Relaxed structures: Cmcm CaTi2O4(021) on Fm-3m TiC(100)

2 cells of CaTi2O4(021) on 7 of TiC(100), with [100] along [011]; the film is strained by −0.4% and −3.9% in the plane and +1.9% along its normal. The learned potential PET-MAD placed the film on the substrate, for up to three pairs of terminations. DFT then relaxed up to 6 Å on each side of the interface, with the rest of the substrate held and the rest of the film rigid, and the same atoms of each slab alone.

The strained slab of Cmcm CaTi2O4(021) alone (12 Ca, 48 O and 24 Ti atoms), relaxed in r2SCAN+rVV10:
84
Lattice="3.0589 0 0 0 21.4123 0 0 0 25.6" pbc="T T F"
Ti 1.636 8.839 6.76
Ti 0.077 19.546 6.762
O 0.042 0.152 7.004
Ti 1.562 3.616 6.953
O 1.566 7.075 7.028
O 1.578 10.857 7.004
Ti 0.033 14.322 6.953
O 0.035 17.78 7.027
O 0.032 4.715 7.372
O 1.563 15.421 7.372
Ti 1.576 0.3 8.216
O 1.562 2.26 8.19
Ti 0.056 11.006 8.217
O 0.033 12.966 8.189
Ti 1.561 5.734 8.339
O 0.02 9.101 8.3
Ti 0.032 16.44 8.339
O 1.554 19.807 8.3
O 0.03 6.633 9.469
O 1.561 17.339 9.469
O 0.034 0.358 9.773
Ca 0.033 2.904 9.799
Ca 1.555 8.347 9.847
O 1.564 11.064 9.773
Ca 1.563 13.61 9.799
Ca 0.028 19.054 9.847
O 1.561 4.621 10.133
O 0.032 15.327 10.133
Ti 1.561 0.229 11.165
Ti 0.032 5.596 11.159
Ti 0.031 10.935 11.165
Ti 1.562 16.302 11.159
O 1.562 2.185 11.431
O 0.029 9.057 11.434
O 0.033 12.892 11.431
O 1.56 19.763 11.434
O 1.561 6.651 12.008
O 0.032 17.357 12.008
O 0.031 0.422 12.613
O 0.032 4.258 12.584
O 1.561 11.128 12.613
O 1.562 14.964 12.584
Ti 0.032 2.362 12.85
Ti 0.031 7.705 12.828
Ti 1.561 13.068 12.85
Ti 1.56 18.411 12.828
O 1.561 8.708 13.905
O 0.031 19.414 13.905
O 1.562 2.322 14.219
Ca 1.562 4.973 14.164
O 0.032 13.029 14.219
Ca 0.032 15.679 14.164
Ca 0.033 10.411 14.341
Ca 1.563 21.117 14.341
O 0.031 6.682 14.528
O 1.561 17.388 14.528
Ti 0.035 2.245 15.596
Ti 1.562 7.692 15.59
Ti 1.564 12.951 15.596
Ti 0.033 18.398 15.59
O 0.031 4.224 15.798
O 1.56 14.931 15.798
O 0.031 0.414 15.897
O 1.561 11.121 15.897
O 0.031 8.736 16.451
O 1.56 19.442 16.451
O 1.559 6.277 16.902
O 0.03 16.983 16.902
O 1.56 2.481 17.052
O 0.031 13.187 17.052
Ti 1.56 4.407 17.243
Ti 0.031 15.113 17.243
Ti 1.56 9.678 17.553
Ti 0.031 20.384 17.553
O 1.559 0.09 18.349
O 0.03 10.796 18.349
O 0.033 4.435 18.462
Ca 0.031 6.929 18.497
O 1.562 15.141 18.462
Ca 1.56 17.635 18.497
Ca 0.032 1.709 18.578
Ca 1.562 12.415 18.578
O 1.561 8.412 18.834
O 0.031 19.118 18.834

The interface (42 C, 12 Ca, 48 O and 66 Ti atoms), relaxed in r2SCAN+rVV10:
168
Lattice="3.0589 0 0 0 21.4123 0 0 0 40.32" pbc="T T F"
C 3.058 0 7.035
C 3.058 3.059 7.035
C 3.058 6.118 7.035
C 3.058 9.177 7.035
C 3.058 12.236 7.035
C 3.058 15.294 7.035
C 3.058 18.353 7.035
Ti 1.528 1.53 7.135
Ti 1.528 4.589 7.135
Ti 1.528 7.648 7.135
Ti 1.528 10.707 7.135
Ti 1.528 13.766 7.135
Ti 1.528 16.825 7.135
Ti 1.528 19.884 7.135
Ti 3.058 0.002 9.224
C 1.528 1.529 9.208
Ti 3.058 3.061 9.224
C 1.528 4.588 9.208
Ti 3.058 6.12 9.224
C 1.528 7.647 9.208
Ti 3.058 9.178 9.224
C 1.528 10.706 9.208
Ti 3.058 12.237 9.224
C 1.528 13.764 9.208
Ti 3.058 15.296 9.224
C 1.528 16.823 9.208
Ti 3.058 18.355 9.224
C 1.528 19.882 9.208
C 3.059 -0.001 11.361
Ti 1.528 1.532 11.369
C 3.059 3.058 11.361
Ti 1.528 4.591 11.369
C 3.059 6.117 11.361
Ti 1.528 7.649 11.369
C 3.059 9.176 11.361
Ti 1.528 10.708 11.369
C 3.059 12.235 11.361
Ti 1.528 13.767 11.369
C 3.059 15.294 11.361
Ti 1.528 16.826 11.369
C 3.059 18.353 11.361
Ti 1.528 19.885 11.369
C 1.528 1.525 13.518
Ti 3.055 3.061 13.498
C 1.524 4.593 13.532
Ti 3.053 6.114 13.512
C 1.526 7.642 13.542
Ti 3.057 9.175 13.511
C 1.527 10.706 13.549
Ti 3.058 12.234 13.526
Ti 0.005 15.288 13.519
C 1.535 16.824 13.534
Ti 0.004 18.354 13.515
C 1.533 19.881 13.542
Ti 0.001 21.403 13.507
C 1.53 13.756 13.553
Ti 1.528 1.515 15.61
C 3.049 3.061 15.646
Ti 1.516 4.6 15.644
Ti 1.523 7.613 15.644
Ti 1.544 16.839 15.645
C 3.046 6.112 15.739
C 0.001 9.159 15.679
Ti 1.525 10.71 15.663
Ti 1.531 13.746 15.676
C 0.014 15.283 15.688
C 0.009 18.367 15.716
Ti 1.539 19.882 15.658
C 0.003 21.403 15.697
C 3.053 12.223 15.762
Ti 3.039 3.028 17.634
Ti 0.009 0.041 17.748
Ti 0.017 9.131 17.659
Ti 0.042 15.332 17.688
C 1.534 1.552 17.811
C 1.565 16.828 17.831
Ti 0.006 18.339 17.784
C 1.508 4.541 17.922
Ti 3.02 6.093 17.851
Ti 3.037 12.198 17.857
C 1.52 7.644 17.98
C 1.51 10.638 17.965
C 1.516 13.777 18.013
C 1.556 19.911 18.028
Ca 1.036 3.886 20.346
Ca 2.382 9.517 20.335
Ca 2.356 14.346 20.369
Ca 0.934 19.908 20.526
O 2.484 11.897 20.608
O 0.885 0.966 20.653
O 2.568 5.637 20.728
O 0.832 16.139 20.811
Ti 2.392 16.996 21.719
Ti 2.421 1.052 21.753
Ti 0.992 6.384 21.811
Ti 0.931 11.816 21.808
O 2.476 3.039 21.967
O 0.905 9.911 21.989
O 0.907 13.761 22.066
O 2.443 20.588 22.113
O 2.501 7.46 22.643
O 0.891 18.087 22.703
O 0.96 5.119 23.212
O 0.928 1.266 23.259
O 2.453 11.961 23.263
O 2.43 15.812 23.276
Ti 0.929 3.199 23.445
Ti 0.958 8.528 23.367
Ti 2.43 19.18 23.397
Ti 2.449 13.93 23.481
O 2.466 9.509 24.483
O 0.915 20.197 24.501
O 2.458 3.188 24.822
Ca 2.473 5.81 24.806
O 0.922 13.859 24.85
Ca 0.91 16.52 24.807
Ca 2.453 0.483 24.875
Ca 0.927 11.203 24.894
O 0.937 7.512 25.146
O 2.446 18.209 25.175
Ti 0.926 3.124 26.196
Ti 2.457 8.483 26.212
Ti 2.455 13.83 26.196
Ti 0.928 19.19 26.212
O 0.925 5.061 26.435
O 2.454 15.768 26.435
O 0.924 1.226 26.46
O 2.453 11.933 26.46
O 0.925 9.534 27.039
O 2.454 20.241 27.039
O 2.454 7.141 27.615
O 0.925 17.848 27.615
O 2.454 3.317 27.653
O 0.925 14.023 27.653
Ti 2.453 5.244 27.888
Ti 2.454 10.614 27.872
Ti 0.924 15.95 27.888
Ti 0.924 21.32 27.872
O 2.454 0.878 28.886
O 0.925 11.584 28.886
Ca 0.924 7.853 29.187
Ca 2.454 18.559 29.187
O 0.928 5.204 29.311
O 2.457 15.91 29.311
Ca 0.928 2.583 29.359
Ca 2.457 13.289 29.359
O 2.453 9.578 29.555
O 0.923 20.284 29.555
Ti 0.924 10.516 30.657
Ti 2.454 21.222 30.657
Ti 2.463 5.246 30.826
O 2.449 7.15 30.785
Ti 0.934 15.952 30.826
O 0.92 17.856 30.785
O 2.457 3.309 30.903
O 0.928 14.015 30.903
O 0.924 0.993 31.295
O 2.454 11.699 31.295
O 0.925 9.212 31.929
O 2.455 19.919 31.929
O 0.932 5.457 32.048
O 2.461 16.163 32.048
Ti 0.946 7.414 32.277
Ti 2.475 18.12 32.277
Ti 2.464 2.122 32.354
Ti 0.934 12.828 32.354
O 0.931 2.484 33.33
O 2.46 13.19 33.33

The strained slab of Cmcm CaTi2O4(021) alone (12 Ca, 48 O and 24 Ti atoms), relaxed in r2SCAN+rVV10:
84
Lattice="3.0589 0 0 0 21.4123 0 0 0 25.92" pbc="T T F"
Ca 0.93 3.703 6.511
Ca 2.46 14.409 6.511
O 0.93 1.103 6.669
Ca 2.46 9.231 6.683
O 2.459 11.808 6.669
Ca 0.93 19.936 6.683
O 2.459 5.434 6.777
O 0.93 16.14 6.777
Ti 0.931 6.331 7.773
Ti 2.46 17.037 7.773
Ti 2.459 1.069 7.856
Ti 0.93 11.775 7.857
O 2.459 3.044 8.084
O 0.93 13.75 8.084
O 0.93 9.897 8.205
O 2.459 20.603 8.205
O 2.46 7.425 8.698
O 0.93 18.131 8.698
O 0.93 1.259 9.333
O 0.93 5.113 9.292
O 2.459 11.965 9.333
O 2.459 15.819 9.293
Ti 0.93 8.451 9.484
Ti 2.459 19.157 9.484
Ti 0.93 3.207 9.552
Ti 2.459 13.913 9.552
O 2.459 9.473 10.586
O 0.93 20.179 10.587
O 2.459 3.155 10.915
Ca 2.459 5.773 10.878
O 0.93 13.861 10.915
Ca 0.93 16.479 10.879
Ca 2.459 0.468 10.954
Ca 0.929 11.174 10.954
O 0.93 7.467 11.232
O 2.46 18.173 11.232
Ti 0.93 3.099 12.277
Ti 2.461 8.459 12.293
Ti 2.46 13.805 12.277
Ti 0.932 19.165 12.293
O 0.928 1.202 12.541
O 0.929 5.037 12.516
O 2.457 11.908 12.541
O 2.458 15.743 12.516
O 0.929 9.51 13.12
O 2.458 20.216 13.12
O 2.458 3.292 13.734
O 2.458 7.117 13.697
O 0.929 13.998 13.734
O 0.929 17.823 13.697
Ti 2.457 5.22 13.969
Ti 2.458 10.589 13.953
Ti 0.928 15.926 13.969
Ti 0.928 21.295 13.953
O 2.458 0.853 14.967
O 0.929 11.559 14.967
Ca 0.928 7.828 15.268
Ca 2.458 18.534 15.268
Ca 0.932 2.558 15.44
O 0.932 5.179 15.392
Ca 2.461 13.264 15.44
O 2.461 15.886 15.392
O 2.457 9.553 15.636
O 0.927 20.259 15.636
Ti 0.928 10.491 16.738
Ti 2.458 21.197 16.738
Ti 2.467 5.221 16.908
O 2.454 7.125 16.866
Ti 0.938 15.927 16.908
O 0.924 17.831 16.866
O 2.461 3.284 16.984
O 0.932 13.99 16.984
O 0.928 0.968 17.377
O 2.458 11.674 17.377
O 0.929 9.188 18.01
O 2.459 19.894 18.01
O 0.936 5.433 18.129
O 2.466 16.139 18.129
Ti 2.468 2.098 18.435
Ti 0.95 7.389 18.359
Ti 0.938 12.804 18.435
Ti 2.479 18.095 18.359
O 0.935 2.459 19.411
O 2.464 13.165 19.411
